Relaxed structures: Pm-3m LaZn(110) on P63/m Nb3Te4(10-10)

6 cells of LaZn(110) on 3 of Nb3Te4(10-10), with [2-21] along [0001]; the film is strained by +1.7% and −2.4% in the plane and +0.1% along its normal. The learned potential PET-MAD placed the film on the substrate, for up to three pairs of terminations. DFT then relaxed up to 6 Å on each side of the interface, with the rest of the substrate held and the rest of the film rigid, and the same atoms of each slab alone.

The interface (30 La, 36 Nb, 48 Te and 30 Zn atoms), relaxed in r2SCAN+rVV10:
144
Lattice="-10.9446 0 0 -3.6482 -10.7519 0 0 0 43.2" pbc="T T F"
Te -11.854 -8.761 6.877
Te -8.206 -8.761 6.877
Te -4.557 -8.761 6.877
Te -10.031 -5.461 7.193
Te -6.383 -5.461 7.193
Te -2.735 -5.461 7.193
Te -10.032 -1.452 7.38
Te -6.384 -1.452 7.38
Te -2.735 -1.452 7.38
Nb -11.856 -3.443 8.112
Nb -8.208 -3.443 8.112
Nb -4.559 -3.443 8.112
Nb -13.68 -9.395 8.845
Nb -10.032 -9.395 8.845
Nb -6.384 -9.395 8.845
Nb -11.857 -6.931 8.958
Nb -8.209 -6.931 8.958
Nb -4.561 -6.931 8.958
Nb -10.034 -2.319 10.073
Nb -6.386 -2.319 10.073
Nb -2.738 -2.319 10.073
Te -8.207 -0.108 10.513
Te -4.559 -0.108 10.513
Te -0.911 -0.108 10.513
Te -11.859 -4.38 10.671
Te -8.211 -4.38 10.671
Te -4.563 -4.38 10.671
Te -10.032 -7.598 10.959
Te -6.383 -7.598 10.959
Te -2.735 -7.598 10.959
Nb -13.681 -10.085 12.658
Nb -10.033 -10.085 12.658
Nb -6.384 -10.085 12.658
Te -10.033 -2.099 12.999
Te -6.384 -2.099 12.999
Te -2.736 -2.099 12.999
Te -11.857 -8.653 14.201
Te -8.208 -8.653 14.201
Te -4.56 -8.653 14.201
Nb -8.208 -0.667 14.543
Nb -4.56 -0.667 14.543
Nb -0.912 -0.667 14.543
Te -11.857 -3.217 16.137
Te -8.208 -3.217 16.137
Te -4.56 -3.217 16.137
Te -10.033 -6.494 16.738
Te -6.384 -6.494 16.738
Te -2.736 -6.494 16.738
Te -10.033 0 16.704
Te -6.384 0 16.704
Te -2.736 0 16.704
Nb -11.857 -8.547 17.207
Nb -8.208 -8.547 17.207
Nb -4.56 -8.547 17.207
Nb -10.033 -3.838 18.15
Nb -6.384 -3.838 18.15
Nb -2.736 -3.838 18.15
Nb -8.208 -1.538 18.362
Nb -4.56 -1.538 18.362
Nb -0.912 -1.538 18.362
Nb -10.016 -7.605 19.293
Nb -6.406 -7.586 19.305
Nb -2.73 -7.567 19.305
Te -11.852 -9.616 19.801
Te -8.207 -9.633 19.806
Te -4.564 -9.607 19.792
Te -11.787 -5.39 19.824
Te -4.588 -5.387 19.821
Te -8.237 -5.38 19.863
Te -2.725 -2.124 20.343
Te -10.029 -2.132 20.373
Te -6.396 -2.127 20.352
Nb -2.671 -4.738 21.894
Nb -6.452 -4.646 22.007
Nb -10.003 -4.586 22.094
Te -2.739 -7.576 22.314
Te -6.408 -7.459 22.483
Te -10.042 -7.441 22.615
Te -4.5 -3.118 23.24
Te -11.969 -3.03 23.424
Te -8.087 -2.966 23.554
Nb -4.437 -5.904 23.716
Nb -12.025 -5.853 23.787
Nb -8.192 -5.799 23.884
La -12.89 -9.504 24.789
Zn -9.483 -10.115 25.623
La -6.126 -8.253 25.649
Zn -2.421 -4.452 25.74
La -3.25 -1.352 25.695
Zn -3.167 -6.98 25.792
La -5.776 -4.134 25.934
La -10.14 -3.397 25.921
Zn -7.347 -1.406 25.921
La -10.688 -7.313 25.963
Zn -0.529 -0.303 26.319
Zn -8.14 -5.83 26.563
Zn -9.23 -0.798 27.741
Zn -6.54 -10.502 28.339
Zn -5.751 -6.4 28.299
La -6.185 -0.381 28.412
La -3.797 -9.086 28.51
La -2.537 -5.718 28.46
Zn -10.197 -5.236 28.491
Zn -4.249 -3.015 28.542
Zn -11.665 -8.51 28.611
La -8.453 -7.896 28.605
La -7.48 -3.755 28.729
La -1.081 -2.313 28.683
La -12.288 -10.251 31.162
Zn -9.248 -9.355 31.162
La -6.207 -8.459 31.162
Zn -3.167 -7.563 31.162
La -11.072 -6.667 31.162
Zn -8.031 -5.771 31.162
La -4.991 -4.875 31.162
Zn -1.951 -3.979 31.162
La -9.855 -3.083 31.162
Zn -6.815 -2.187 31.162
La -3.775 -1.291 31.162
Zn -0.735 -0.395 31.162
La -3.771 -9.362 33.698
La -8.635 -7.57 33.698
La -2.555 -5.778 33.698
La -7.419 -3.986 33.698
La -1.339 -2.194 33.698
La -6.203 -0.402 33.698
Zn -6.806 -10.251 33.932
Zn -11.67 -8.459 33.932
Zn -5.59 -6.667 33.932
Zn -10.454 -4.875 33.932
Zn -4.374 -3.083 33.932
Zn -9.238 -1.291 33.932
Zn -9.231 -9.354 36.223
Zn -3.151 -7.562 36.223
Zn -8.015 -5.77 36.223
Zn -1.934 -3.978 36.223
Zn -6.799 -2.186 36.223
Zn -0.718 -0.394 36.223
La -12.271 -10.252 36.428
La -6.191 -8.46 36.428
La -11.055 -6.668 36.428
La -4.975 -4.876 36.428
La -9.839 -3.084 36.428
La -3.759 -1.292 36.428

The strained slab of Pm-3m LaZn(110) alone (30 La and 30 Zn atoms), relaxed in r2SCAN+rVV10:
60
Lattice="-10.9446 0 0 -3.6482 -10.7519 0 0 0 24" pbc="T T F"
La -12.27 -10.276 6.726
La -6.193 -8.481 6.726
La -11.058 -6.691 6.725
La -4.975 -4.897 6.726
La -9.84 -3.106 6.725
La -3.763 -1.314 6.724
Zn -9.232 -9.377 6.988
Zn -3.151 -7.589 6.986
Zn -8.016 -5.794 6.987
Zn -1.936 -4.001 6.987
Zn -6.799 -2.213 6.986
Zn -0.72 -0.417 6.986
Zn -6.805 -10.271 9.191
Zn -11.668 -8.483 9.191
Zn -5.589 -6.686 9.194
Zn -10.454 -4.895 9.192
Zn -4.371 -3.107 9.191
Zn -9.238 -1.31 9.193
La -3.765 -9.373 9.476
La -8.628 -7.582 9.476
La -2.545 -5.792 9.476
La -7.415 -3.997 9.476
La -1.33 -2.206 9.476
La -6.193 -0.417 9.476
La -12.28 -10.27 12.002
Zn -9.24 -9.374 12.002
La -6.2 -8.478 12.002
Zn -3.16 -7.582 12.002
La -11.064 -6.686 12.002
Zn -8.024 -5.79 12.002
La -4.984 -4.894 12.002
Zn -1.944 -3.998 12.002
La -9.848 -3.103 12.002
Zn -6.808 -2.207 12.002
La -3.768 -1.31 12.002
Zn -0.728 -0.414 12.002
La -3.763 -9.382 14.538
La -8.628 -7.589 14.538
La -2.547 -5.797 14.538
La -7.412 -4.005 14.538
La -1.331 -2.213 14.538
La -6.196 -0.421 14.538
Zn -6.798 -10.271 14.772
Zn -11.663 -8.479 14.772
Zn -5.582 -6.686 14.772
Zn -10.447 -4.894 14.772
Zn -4.366 -3.103 14.772
Zn -9.231 -1.31 14.772
Zn -9.224 -9.374 17.063
Zn -3.143 -7.582 17.063
Zn -8.008 -5.79 17.063
Zn -1.927 -3.998 17.063
Zn -6.792 -2.206 17.063
Zn -0.711 -0.414 17.063
La -12.264 -10.271 17.268
La -6.184 -8.479 17.268
La -11.048 -6.687 17.268
La -4.968 -4.895 17.268
La -9.832 -3.103 17.268
La -3.752 -1.311 17.268

The interface (30 La, 36 Nb, 48 Te and 30 Zn atoms), relaxed in r2SCAN+rVV10:
144
Lattice="-10.9446 0 0 -3.6482 -10.7519 0 0 0 43.2" pbc="T T F"
Te -10.031 -7.513 6.778
Te -6.383 -7.513 6.778
Te -2.734 -7.513 6.778
Nb -10.032 -4.837 6.774
Nb -6.384 -4.837 6.774
Nb -2.736 -4.837 6.774
Te -11.858 -3.182 8.039
Te -8.21 -3.182 8.039
Te -4.562 -3.182 8.039
Nb -11.854 -6.046 8.412
Nb -8.206 -6.046 8.412
Nb -4.558 -6.046 8.412
Te -11.858 -8.616 10.041
Te -8.21 -8.616 10.041
Te -4.562 -8.616 10.041
Te -10.031 -5.38 10.603
Te -6.383 -5.38 10.603
Te -2.735 -5.38 10.603
Te -10.032 -1.142 10.618
Te -6.384 -1.142 10.618
Te -2.736 -1.142 10.618
Nb -11.858 -3.181 11.102
Nb -8.21 -3.181 11.102
Nb -4.562 -3.181 11.102
Nb -13.681 -9.214 12.049
Nb -10.033 -9.214 12.049
Nb -6.384 -9.214 12.049
Nb -11.857 -6.914 12.262
Nb -8.208 -6.914 12.262
Nb -4.56 -6.914 12.262
Nb -10.033 -2.205 13.204
Nb -6.384 -2.205 13.204
Nb -2.736 -2.205 13.204
Te -11.857 -4.258 13.673
Te -8.208 -4.258 13.673
Te -4.56 -4.258 13.673
Te -8.208 0 13.707
Te -4.56 0 13.707
Te -0.912 0 13.707
Te -10.033 -7.535 14.274
Te -6.384 -7.535 14.274
Te -2.736 -7.535 14.274
Nb -13.681 -10.085 15.869
Nb -10.033 -10.085 15.869
Nb -6.384 -10.085 15.869
Te -10.033 -2.099 16.21
Te -6.384 -2.099 16.21
Te -2.736 -2.099 16.21
Te -11.857 -8.653 17.413
Te -8.208 -8.653 17.413
Te -4.56 -8.653 17.413
Nb -8.208 -0.667 17.754
Nb -4.56 -0.667 17.754
Nb -0.912 -0.667 17.754
Te -4.563 -3.246 19.345
Te -11.872 -3.197 19.368
Te -8.216 -3.202 19.378
Te -13.707 -10.692 19.903
Te -10.047 -10.7 19.892
Te -6.37 -10.686 19.896
Te -10.039 -6.405 19.868
Te -6.391 -6.412 19.881
Te -2.73 -6.432 19.868
Nb -11.833 -8.466 20.378
Nb -8.232 -8.454 20.378
Nb -4.574 -8.45 20.41
Nb -2.739 -3.877 21.356
Nb -10.072 -3.796 21.379
Nb -6.375 -3.825 21.376
Nb -4.553 -1.471 21.441
Nb -8.27 -1.46 21.522
Nb -0.915 -1.485 21.549
Nb -10.117 -7.455 22.437
Nb -6.416 -7.432 22.432
Nb -2.701 -7.411 22.438
Te -11.937 -9.52 22.978
Te -8.2 -9.444 23
Te -4.572 -9.438 23.06
Te -11.822 -5.3 23.131
Te -8.207 -5.274 23.12
Te -4.605 -5.392 23.217
Te -6.322 -1.948 23.436
Te -2.852 -2.128 23.476
Te -10.073 -2.078 23.585
Zn -11.943 -7.435 25.135
La -10.012 -9.92 25.577
La -2.718 -4.594 25.669
La -4.14 -7.81 25.782
La -1.34 -0.739 25.769
La -8.987 -6.351 25.941
La -7.919 -2.687 25.951
Zn -7.038 -8.895 26.142
Zn -5.87 -5.192 26.082
Zn -4.537 -1.879 26.169
Zn -13.032 -10.596 26.298
Zn -10.825 -3.492 26.433
Zn -2.225 -2.703 28.292
Zn -4.62 -9.627 28.441
La -12.515 -8.608 28.448
Zn -7.152 -0.644 28.43
Zn -9.452 -8.191 28.451
Zn -3.525 -6.096 28.47
Zn -8.466 -4.377 28.54
La -7.622 -10.736 28.558
La -6.52 -6.997 28.619
La -11.392 -5.438 28.632
La -5.36 -3.474 28.6
La -10.193 -1.575 28.775
Zn -13.198 -10.654 31.199
La -10.158 -9.758 31.199
Zn -7.117 -8.862 31.199
La -4.077 -7.966 31.199
Zn -11.982 -7.07 31.199
La -8.941 -6.174 31.199
Zn -5.901 -5.278 31.199
La -2.861 -4.382 31.199
Zn -10.766 -3.486 31.199
La -7.725 -2.59 31.199
Zn -4.685 -1.694 31.199
La -1.645 -0.798 31.199
La -7.721 -10.661 33.735
La -12.585 -8.869 33.735
La -6.505 -7.077 33.735
La -11.369 -5.285 33.735
La -5.289 -3.493 33.735
La -10.153 -1.701 33.735
Zn -4.676 -9.758 33.969
Zn -9.54 -7.966 33.969
Zn -3.46 -6.174 33.969
Zn -8.324 -4.382 33.969
Zn -2.244 -2.59 33.969
Zn -7.108 -0.798 33.969
Zn -13.181 -10.653 36.26
Zn -7.101 -8.861 36.26
Zn -11.965 -7.069 36.26
Zn -5.885 -5.277 36.26
Zn -10.749 -3.485 36.26
Zn -4.669 -1.693 36.26
La -10.141 -9.759 36.465
La -4.061 -7.967 36.465
La -8.925 -6.175 36.465
La -2.845 -4.383 36.465
La -7.709 -2.591 36.465
La -1.629 -0.799 36.465
